Relaxed crystal structures

GaNb4Se9 (P3m1), relaxed in r2SCAN+rVV10:
{"group": "P3m1", "cell": {"a": 6.945, "c": 9.907}, "sites": [["Nb", "1a", 0, 0, 0.2], ["Nb", "3d", 0.5089, 0.4911, 0.1951], ["Se", "1c", "2/3", "1/3", 0.0192], ["Se", "3d", 0.1661, 0.8339, 0.0352], ["Se", "1c", "2/3", "1/3", 0.3716], ["Se", "3d", 0.1715, 0.8285, 0.3642], ["Ga", "1b", "1/3", "2/3", 0.5345], ["Se", "1b", "1/3", "2/3", 0.7542]]}

TiNb4Se10 (Pm), relaxed in r2SCAN+rVV10:
{"group": "Pm", "cell": {"a": 12.005, "b": 3.471, "c": 9.866, "beta": 100.29}, "sites": [["Nb", "1a", 0.0302, 0, 0.2], ["Nb", "1b", 0.2808, 0.5, 0.1988], ["Nb", "1a", 0.5341, 0, 0.199], ["Nb", "1b", 0.7776, 0.5, 0.2003], ["Se", "1a", 0.172, 0, 0.0273], ["Se", "1b", 0.4231, 0.5, 0.0297], ["Se", "1a", 0.6738, 0, 0.0291], ["Se", "1b", 0.9215, 0.5, 0.0287], ["Se", "1a", 0.2216, 0, 0.371], ["Se", "1b", 0.4726, 0.5, 0.3723], ["Se", "1a", 0.7254, 0, 0.3738], ["Se", "1b", 0.9718, 0.5, 0.3717], ["Ti", "1a", 0.5865, 0, 0.546], ["Se", "1b", 0.5354, 0.5, 0.7246], ["Se", "1b", 0.7195, 0.5, 0.6801]]}

TiNb12Se25 (Pm), relaxed in r2SCAN+rVV10:
{"group": "Pm", "cell": {"a": 36.071, "b": 3.47, "c": 15.949, "beta": 82.15}, "sites": [["Ti", "1a", 0.1229, 0, 0.7307], ["Ti", "1a", 0.6462, 0, 0.3232], ["Se", "1b", 0.0902, 0.5, 0.8384], ["Se", "1b", 0.1554, 0.5, 0.8137], ["Nb", "1b", 0.0751, 0.5, 0.1263], ["Nb", "1a", 0.1591, 0, 0.1249], ["Nb", "1b", 0.243, 0.5, 0.1213], ["Nb", "1a", 0.3266, 0, 0.1181], ["Nb", "1b", 0.4102, 0.5, 0.1165], ["Nb", "1a", 0.4938, 0, 0.1158], ["Nb", "1b", 0.5772, 0.5, 0.1167], ["Nb", "1a", 0.6585, 0, 0.1162], ["Nb", "1b", 0.7426, 0.5, 0.1136], ["Nb", "1a", 0.8256, 0, 0.115], ["Nb", "1b", 0.9087, 0.5, 0.1187], ["Nb", "1a", 0.9915, 0, 0.1239], ["Nb", "1b", 0.0511, 0.5, 0.52], ["Nb", "1a", 0.1354, 0, 0.5184], ["Nb", "1b", 0.2164, 0.5, 0.5201], ["Nb", "1a", 0.3001, 0, 0.5241], ["Nb", "1b", 0.3833, 0.5, 0.5285], ["Nb", "1a", 0.4666, 0, 0.5318], ["Nb", "1b", 0.5498, 0.5, 0.533], ["Nb", "1a", 0.6341, 0, 0.5303], ["Nb", "1b", 0.7155, 0.5, 0.5294], ["Nb", "1a", 0.7991, 0, 0.5297], ["Nb", "1b", 0.8829, 0.5, 0.5279], ["Nb", "1a", 0.967, 0, 0.5249], ["Se", "1b", 0.0263, 0.5, 0.019], ["Se", "1a", 0.1095, 0, 0.0207], ["Se", "1b", 0.1929, 0.5, 0.0177], ["Se", "1a", 0.2765, 0, 0.0139], ["Se", "1b", 0.3604, 0.5, 0.0114], ["Se", "1a", 0.4442, 0, 0.0101], ["Se", "1b", 0.5278, 0.5, 0.0101], ["Se", "1a", 0.6101, 0, 0.0113], ["Se", "1b", 0.6926, 0.5, 0.0109], ["Se", "1a", 0.777, 0, 0.0079], ["Se", "1b", 0.8608, 0.5, 0.01], ["Se", "1a", 0.9439, 0, 0.0142], ["Se", "1b", 0.0127, 0.5, 0.2295], ["Se", "1a", 0.0971, 0, 0.2307], ["Se", "1b", 0.1814, 0.5, 0.2285], ["Se", "1a", 0.2652, 0, 0.2253], ["Se", "1b", 0.3485, 0.5, 0.2228], ["Se", "1a", 0.4317, 0, 0.2217], ["Se", "1b", 0.5144, 0.5, 0.2214], ["Se", "1a", 0.5965, 0, 0.2247], ["Se", "1b", 0.6817, 0.5, 0.2232], ["Se", "1a", 0.7642, 0, 0.2191], ["Se", "1b", 0.8465, 0.5, 0.2217], ["Se", "1a", 0.9291, 0, 0.2258], ["Se", "1a", 0.0284, 0, 0.4174], ["Se", "1b", 0.1129, 0.5, 0.4154], ["Se", "1a", 0.1966, 0, 0.4145], ["Se", "1b", 0.2795, 0.5, 0.4182], ["Se", "1a", 0.3628, 0, 0.4218], ["Se", "1b", 0.4456, 0.5, 0.4253], ["Se", "1a", 0.5281, 0, 0.4277], ["Se", "1b", 0.6107, 0.5, 0.4234], ["Se", "1a", 0.696, 0, 0.4217], ["Se", "1b", 0.7782, 0.5, 0.4245], ["Se", "1a", 0.861, 0, 0.4233], ["Se", "1b", 0.9445, 0.5, 0.4209], ["Se", "1a", 0.017, 0, 0.6274], ["Se", "1b", 0.1002, 0.5, 0.625], ["Se", "1a", 0.1839, 0, 0.6263], ["Se", "1b", 0.2653, 0.5, 0.6286], ["Se", "1a", 0.3481, 0, 0.6331], ["Se", "1b", 0.4315, 0.5, 0.6368], ["Se", "1a", 0.5154, 0, 0.6386], ["Se", "1b", 0.5999, 0.5, 0.6356], ["Se", "1a", 0.6826, 0, 0.6349], ["Se", "1b", 0.7651, 0.5, 0.6356], ["Se", "1a", 0.849, 0, 0.6345], ["Se", "1b", 0.933, 0.5, 0.6319]]}

NbSe2 (Pm), relaxed in r2SCAN+rVV10:
{"group": "Pm", "cell": {"a": 12.038, "b": 3.46, "c": 9.898, "beta": 99.77}, "sites": [["Nb", "1a", 0.0302, 0, 0.2], ["Nb", "1b", 0.2807, 0.5, 0.1995], ["Nb", "1a", 0.5363, 0, 0.2047], ["Nb", "1b", 0.7834, 0.5, 0.2015], ["Se", "1a", 0.175, 0, 0.0283], ["Se", "1b", 0.4273, 0.5, 0.0346], ["Se", "1a", 0.6765, 0, 0.0335], ["Se", "1b", 0.9248, 0.5, 0.0292], ["Se", "1a", 0.2209, 0, 0.3704], ["Se", "1b", 0.4695, 0.5, 0.375], ["Se", "1a", 0.7289, 0, 0.3736], ["Se", "1b", 0.9744, 0.5, 0.3721], ["Nb", "1a", 0.5897, 0, 0.5464], ["Se", "1b", 0.5371, 0.5, 0.7278], ["Se", "1b", 0.725, 0.5, 0.6918]]}

HfNb12Se25 (Pm), relaxed in r2SCAN+rVV10:
{"group": "Pm", "cell": {"a": 36.079, "b": 3.481, "c": 16.144, "beta": 82.31}, "sites": [["Hf", "1a", 0.1227, 0, 0.728], ["Hf", "1a", 0.6461, 0, 0.3164], ["Se", "1b", 0.0907, 0.5, 0.841], ["Se", "1b", 0.1573, 0.5, 0.8144], ["Nb", "1b", 0.0755, 0.5, 0.1238], ["Nb", "1a", 0.1593, 0, 0.1235], ["Nb", "1b", 0.243, 0.5, 0.1206], ["Nb", "1a", 0.3266, 0, 0.1171], ["Nb", "1b", 0.4103, 0.5, 0.1137], ["Nb", "1a", 0.4941, 0, 0.1104], ["Nb", "1b", 0.5765, 0.5, 0.1086], ["Nb", "1a", 0.6587, 0, 0.108], ["Nb", "1b", 0.744, 0.5, 0.1026], ["Nb", "1a", 0.8269, 0, 0.1053], ["Nb", "1b", 0.9096, 0.5, 0.1117], ["Nb", "1a", 0.9922, 0, 0.1194], ["Nb", "1b", 0.0509, 0.5, 0.5114], ["Nb", "1a", 0.1351, 0, 0.5125], ["Nb", "1b", 0.2163, 0.5, 0.5136], ["Nb", "1a", 0.2998, 0, 0.5178], ["Nb", "1b", 0.3827, 0.5, 0.5236], ["Nb", "1a", 0.4656, 0, 0.5291], ["Nb", "1b", 0.5489, 0.5, 0.5314], ["Nb", "1a", 0.634, 0, 0.5256], ["Nb", "1b", 0.7158, 0.5, 0.5248], ["Nb", "1a", 0.7994, 0, 0.5225], ["Nb", "1b", 0.883, 0.5, 0.5185], ["Nb", "1a", 0.9668, 0, 0.515], ["Se", "1b", 0.0271, 0.5, 0.0166], ["Se", "1a", 0.11, 0, 0.02], ["Se", "1b", 0.1929, 0.5, 0.0181], ["Se", "1a", 0.2762, 0, 0.0146], ["Se", "1b", 0.3598, 0.5, 0.0113], ["Se", "1a", 0.4433, 0, 0.0082], ["Se", "1b", 0.527, 0.5, 0.0052], ["Se", "1a", 0.6099, 0, 0.0052], ["Se", "1b", 0.6927, 0.5, 0.0044], ["Se", "1a", 0.7782, 0, -0.0011], ["Se", "1b", 0.8623, 0.5, 0.0027], ["Se", "1a", 0.9451, 0, 0.0094], ["Se", "1b", 0.0129, 0.5, 0.2242], ["Se", "1a", 0.0972, 0, 0.2272], ["Se", "1b", 0.1815, 0.5, 0.2262], ["Se", "1a", 0.2653, 0, 0.2231], ["Se", "1b", 0.3489, 0.5, 0.2199], ["Se", "1a", 0.4323, 0, 0.2166], ["Se", "1b", 0.5147, 0.5, 0.2141], ["Se", "1a", 0.5959, 0, 0.215], ["Se", "1b", 0.6838, 0.5, 0.2133], ["Se", "1a", 0.7654, 0, 0.2069], ["Se", "1b", 0.8471, 0.5, 0.2117], ["Se", "1a", 0.9293, 0, 0.2183], ["Se", "1a", 0.0284, 0, 0.4096], ["Se", "1b", 0.113, 0.5, 0.4106], ["Se", "1a", 0.1963, 0, 0.41], ["Se", "1b", 0.2792, 0.5, 0.4131], ["Se", "1a", 0.3626, 0, 0.4176], ["Se", "1b", 0.4452, 0.5, 0.4229], ["Se", "1a", 0.5271, 0, 0.4274], ["Se", "1b", 0.6089, 0.5, 0.4205], ["Se", "1a", 0.6966, 0, 0.4181], ["Se", "1b", 0.7778, 0.5, 0.4192], ["Se", "1a", 0.8606, 0, 0.4158], ["Se", "1b", 0.9442, 0.5, 0.4124], ["Se", "1a", 0.0167, 0, 0.617], ["Se", "1b", 0.0991, 0.5, 0.6183], ["Se", "1a", 0.1843, 0, 0.6188], ["Se", "1b", 0.2652, 0.5, 0.6209], ["Se", "1a", 0.3475, 0, 0.6263], ["Se", "1b", 0.4304, 0.5, 0.6319], ["Se", "1a", 0.5145, 0, 0.6351], ["Se", "1b", 0.6001, 0.5, 0.6294], ["Se", "1a", 0.6829, 0, 0.6284], ["Se", "1b", 0.7659, 0.5, 0.6278], ["Se", "1a", 0.8498, 0, 0.6245], ["Se", "1b", 0.9333, 0.5, 0.6207]]}

TiNb12Se25 (R3m), relaxed in r2SCAN+rVV10:
{"group": "R3m", "cell": {"a": 17.357, "c": 19.225}, "sites": [["Ti", "3a", 0, 0, 0.0019], ["Ti", "3a", 0, 0, 0.1803], ["Nb", "9b", 0.1998, 0.8002, -0.0005], ["Nb", "9b", 0.399, 0.601, -0.005], ["Nb", "9b", 0.6, 0.4, 0.0001], ["Nb", "9b", 0.7995, 0.2005, 0.0009], ["Nb", "18c", 0.2018, 0.0017, 0.0018], ["Nb", "18c", 0.3998, -0.0009, -0.0004], ["Se", "3a", 0, 0, 0.7532], ["Se", "3a", 0, 0, 0.5799], ["Se", "9b", 0.0661, 0.9339, 0.089], ["Se", "9b", 0.2675, 0.7325, 0.0827], ["Se", "9b", 0.465, 0.535, 0.0842], ["Se", "9b", 0.8657, 0.1343, 0.0884], ["Se", "18c", 0.0675, 0.3346, 0.0867], ["Se", "18c", 0.4669, 0.1324, 0.0868], ["Se", "9b", 0.0658, 0.9342, 0.9179], ["Se", "9b", 0.2623, 0.7377, 0.9084], ["Se", "9b", 0.4675, 0.5325, 0.9116], ["Se", "9b", 0.8665, 0.1335, 0.9145], ["Se", "18c", 0.0647, 0.3305, 0.9138], ["Se", "18c", 0.4668, 0.1336, 0.9134]]}

TiNb12Se25 (Pm), relaxed in r2SCAN+rVV10:
{"group": "Pm", "cell": {"a": 35.938, "b": 3.47, "c": 21.698, "beta": 138.75}, "sites": [["Ti", "1a", 0.523, 0, 0.803], ["Ti", "1a", 0.8672, 0, 0.4552], ["Se", "1b", 0.5514, 0.5, 0.9214], ["Se", "1b", 0.6012, 0.5, 0.8902], ["Nb", "1b", 0.1381, 0.5, 0.1276], ["Nb", "1a", 0.2226, 0, 0.1286], ["Nb", "1b", 0.3104, 0.5, 0.137], ["Nb", "1a", 0.4015, 0, 0.1533], ["Nb", "1b", 0.4963, 0.5, 0.1788], ["Nb", "1a", 0.5927, 0, 0.2081], ["Nb", "1b", 0.6832, 0.5, 0.228], ["Nb", "1a", 0.7683, 0, 0.2322], ["Nb", "1b", 0.8475, 0.5, 0.2209], ["Nb", "1a", 0.9184, 0, 0.1943], ["Nb", "1b", 0.9871, 0.5, 0.1627], ["Nb", "1a", 0.0594, 0, 0.1386], ["Nb", "1b", 0.3346, 0.5, 0.5785], ["Nb", "1a", 0.4131, 0, 0.5661], ["Nb", "1b", 0.5031, 0.5, 0.5767], ["Nb", "1a", 0.5951, 0, 0.6061], ["Nb", "1b", 0.6942, 0.5, 0.6388], ["Nb", "1a", 0.7896, 0, 0.6644], ["Nb", "1b", 0.8806, 0.5, 0.6791], ["Nb", "1a", 0.9682, 0, 0.6845], ["Nb", "1b", 0.0512, 0.5, 0.6862], ["Nb", "1a", 0.1292, 0, 0.6741], ["Nb", "1b", 0.199, 0.5, 0.6453], ["Nb", "1a", 0.2654, 0, 0.6096], ["Se", "1b", 0.0302, 0.5, 0.0178], ["Se", "1a", 0.1136, 0, 0.0112], ["Se", "1b", 0.2009, 0.5, 0.0148], ["Se", "1a", 0.2912, 0, 0.0254], ["Se", "1b", 0.3851, 0.5, 0.0447], ["Se", "1a", 0.4808, 0, 0.0721], ["Se", "1b", 0.5734, 0.5, 0.0983], ["Se", "1a", 0.6617, 0, 0.1164], ["Se", "1b", 0.7415, 0.5, 0.115], ["Se", "1a", 0.8132, 0, 0.0961], ["Se", "1b", 0.8823, 0.5, 0.0675], ["Se", "1a", 0.9532, 0, 0.0377], ["Se", "1b", 0.1407, 0.5, 0.2509], ["Se", "1a", 0.2187, 0, 0.2438], ["Se", "1b", 0.3026, 0.5, 0.2475], ["Se", "1a", 0.3898, 0, 0.2582], ["Se", "1b", 0.4802, 0.5, 0.277], ["Se", "1a", 0.5747, 0, 0.3037], ["Se", "1b", 0.6706, 0.5, 0.3312], ["Se", "1a", 0.7632, 0, 0.3479], ["Se", "1b", 0.8526, 0.5, 0.3493], ["Se", "1a", 0.9294, 0, 0.3277], ["Se", "1b", 0.0004, 0.5, 0.2992], ["Se", "1a", 0.0688, 0, 0.2704], ["Se", "1a", 0.2532, 0, 0.4737], ["Se", "1b", 0.3325, 0.5, 0.4551], ["Se", "1a", 0.4219, 0, 0.4584], ["Se", "1b", 0.5185, 0.5, 0.4796], ["Se", "1a", 0.6161, 0, 0.5139], ["Se", "1b", 0.7105, 0.5, 0.5407], ["Se", "1a", 0.8006, 0, 0.5591], ["Se", "1b", 0.8852, 0.5, 0.564], ["Se", "1a", 0.9719, 0, 0.5683], ["Se", "1b", 0.0485, 0.5, 0.5622], ["Se", "1a", 0.1176, 0, 0.5394], ["Se", "1b", 0.1837, 0.5, 0.5062], ["Se", "1a", 0.3696, 0, 0.7045], ["Se", "1b", 0.4408, 0.5, 0.6861], ["Se", "1a", 0.5217, 0, 0.685], ["Se", "1b", 0.6135, 0.5, 0.7152], ["Se", "1a", 0.7075, 0, 0.7434], ["Se", "1b", 0.8053, 0.5, 0.7723], ["Se", "1a", 0.8998, 0, 0.7906], ["Se", "1b", 0.9892, 0.5, 0.797], ["Se", "1a", 0.0762, 0, 0.8015], ["Se", "1b", 0.1591, 0.5, 0.7951], ["Se", "1a", 0.2347, 0, 0.7716], ["Se", "1b", 0.303, 0.5, 0.7373]]}

TiNb6Se13 (Pm), relaxed in r2SCAN+rVV10:
{"group": "Pm", "cell": {"a": 24.031, "b": 3.469, "c": 28.194, "beta": 114.86}, "sites": [["Ti", "1a", 0.0985, 0, 0.2012], ["Ti", "1b", 0.8465, 0.5, 0.451], ["Ti", "1a", 0.6007, 0, 0.7122], ["Ti", "1b", 0.6112, 0.5, 0.8225], ["Se", "1b", 0.6744, 0.5, 0.7658], ["Se", "1a", 0.5354, 0, 0.7598], ["Se", "1a", 0.604, 0, 0.8901], ["Se", "1a", 0.6929, 0, 0.877], ["Nb", "1a", 0.0363, 0, 0.0736], ["Nb", "1b", 0.1585, 0.5, 0.0743], ["Nb", "1a", 0.2843, 0, 0.0747], ["Nb", "1b", 0.4098, 0.5, 0.0757], ["Nb", "1a", 0.535, 0, 0.0758], ["Nb", "1b", 0.66, 0.5, 0.0747], ["Nb", "1a", 0.7849, 0, 0.0733], ["Nb", "1b", 0.9098, 0.5, 0.0719], ["Nb", "1b", 0.035, 0.5, 0.3261], ["Nb", "1a", 0.1617, 0, 0.3286], ["Nb", "1b", 0.2883, 0.5, 0.3304], ["Nb", "1a", 0.4139, 0, 0.3294], ["Nb", "1b", 0.5392, 0.5, 0.3269], ["Nb", "1a", 0.6618, 0, 0.3255], ["Nb", "1b", 0.7817, 0.5, 0.3236], ["Nb", "1a", 0.9145, 0, 0.3239], ["Nb", "1a", 0.0319, 0, 0.5777], ["Nb", "1b", 0.1577, 0.5, 0.5774], ["Nb", "1a", 0.2831, 0, 0.5771], ["Nb", "1b", 0.4099, 0.5, 0.5789], ["Nb", "1a", 0.5367, 0, 0.581], ["Nb", "1b", 0.6581, 0.5, 0.5806], ["Nb", "1a", 0.7848, 0, 0.5805], ["Nb", "1b", 0.9103, 0.5, 0.5785], ["Se", "1a", 0.0868, 0, 0.0089], ["Se", "1b", 0.2105, 0.5, 0.0091], ["Se", "1a", 0.3361, 0, 0.0097], ["Se", "1b", 0.4609, 0.5, 0.0101], ["Se", "1a", 0.5851, 0, 0.0097], ["Se", "1b", 0.7102, 0.5, 0.0085], ["Se", "1a", 0.8351, 0, 0.007], ["Se", "1b", 0.9625, 0.5, 0.0083], ["Se", "1b", 0.024, 0.5, 0.1393], ["Se", "1a", 0.1525, 0, 0.1407], ["Se", "1b", 0.275, 0.5, 0.1396], ["Se", "1a", 0.3999, 0, 0.1405], ["Se", "1b", 0.5254, 0.5, 0.1408], ["Se", "1a", 0.6509, 0, 0.14], ["Se", "1b", 0.7754, 0.5, 0.1388], ["Se", "1a", 0.8993, 0, 0.1369], ["Se", "1a", 0.0454, 0, 0.2611], ["Se", "1b", 0.1738, 0.5, 0.2626], ["Se", "1a", 0.2988, 0, 0.2653], ["Se", "1b", 0.4226, 0.5, 0.2637], ["Se", "1a", 0.5461, 0, 0.2612], ["Se", "1b", 0.6689, 0.5, 0.2596], ["Se", "1a", 0.7965, 0, 0.2609], ["Se", "1b", 0.9205, 0.5, 0.2585], ["Se", "1a", 0.1089, 0, 0.3912], ["Se", "1b", 0.2348, 0.5, 0.3934], ["Se", "1a", 0.3627, 0, 0.395], ["Se", "1b", 0.4885, 0.5, 0.3935], ["Se", "1a", 0.6115, 0, 0.3919], ["Se", "1b", 0.7336, 0.5, 0.3919], ["Se", "1a", 0.8603, 0, 0.3889], ["Se", "1b", 0.9854, 0.5, 0.3909], ["Se", "1a", 0.0843, 0, 0.5127], ["Se", "1b", 0.2091, 0.5, 0.5121], ["Se", "1a", 0.3363, 0, 0.5135], ["Se", "1b", 0.4632, 0.5, 0.516], ["Se", "1a", 0.5863, 0, 0.5158], ["Se", "1b", 0.71, 0.5, 0.5163], ["Se", "1a", 0.8331, 0, 0.5131], ["Se", "1b", 0.9601, 0.5, 0.5114], ["Se", "1b", 0.0247, 0.5, 0.6431], ["Se", "1a", 0.1483, 0, 0.6428], ["Se", "1b", 0.2731, 0.5, 0.6426], ["Se", "1a", 0.3975, 0, 0.643], ["Se", "1b", 0.5248, 0.5, 0.6463], ["Se", "1a", 0.6526, 0, 0.6474], ["Se", "1b", 0.7752, 0.5, 0.6455], ["Se", "1a", 0.9007, 0, 0.6437]]}

TiNb6Se13 (P63/m), relaxed in r2SCAN+rVV10:
{"group": "P6_3/m", "cell": {"a": 12.524, "c": 12.678}, "sites": [["Ti", "2b", 0, 0, 0], ["Ti", "2a", 0, 0, 0.25], ["Nb", "6h", 0.2404, 0.9272, 0.25], ["Nb", "6h", 0.4634, 0.8492, 0.25], ["Nb", "6h", 0.9176, 0.6866, 0.25], ["Nb", "6h", 0.6147, 0.4634, 0.25], ["Se", "4f", "1/3", "2/3", 0.621], ["Se", "12i", 0.8966, 0.2572, 0.1171], ["Se", "12i", 0.1283, 0.1813, 0.1214], ["Se", "12i", 0.5913, 0.0273, 0.1181], ["Se", "12i", 0.2829, 0.7943, 0.119]]}

TiNb6Se13 (P21/m), relaxed in r2SCAN+rVV10:
{"group": "P2_1/m", "cell": {"a": 12.516, "b": 12.731, "c": 12.509, "beta": 119.97}, "sites": [["Ti", "2a", 0, 0, 0], ["Ti", "2e", 0.3836, 0.25, 0.5353], ["Nb", "2e", -0.0004, 0.25, -0.0002], ["Nb", "2e", 0.2348, 0.25, 0.9277], ["Nb", "2e", 0.466, 0.25, 0.8529], ["Nb", "2e", 0.6951, 0.25, 0.7675], ["Nb", "2e", 0.9171, 0.25, 0.6901], ["Nb", "2e", 0.1477, 0.25, 0.6167], ["Nb", "2e", 0.6172, 0.25, 0.4601], ["Nb", "2e", 0.8437, 0.25, 0.3843], ["Nb", "2e", 0.069, 0.25, 0.3059], ["Nb", "2e", 0.3096, 0.25, 0.2249], ["Nb", "2e", 0.539, 0.25, 0.1532], ["Nb", "2e", 0.7724, 0.25, 0.0833], ["Se", "4f", 0.1302, 0.1193, 0.1828], ["Se", "4f", 0.3609, 0.1176, 0.1022], ["Se", "4f", 0.5919, 0.1182, 0.0278], ["Se", "4f", 0.8178, 0.1183, 0.949], ["Se", "4f", 0.052, 0.1188, 0.8695], ["Se", "4f", 0.2835, 0.1207, 0.7947], ["Se", "4f", 0.5115, 0.1228, 0.7158], ["Se", "4f", 0.7406, 0.1181, 0.6391], ["Se", "4f", 0.9708, 0.1187, 0.5639], ["Se", "4f", 0.2043, 0.1228, 0.4885], ["Se", "4f", 0.435, 0.1219, 0.4091], ["Se", "4f", 0.6657, 0.1184, 0.3324], ["Se", "4f", 0.8963, 0.1176, 0.2584]]}
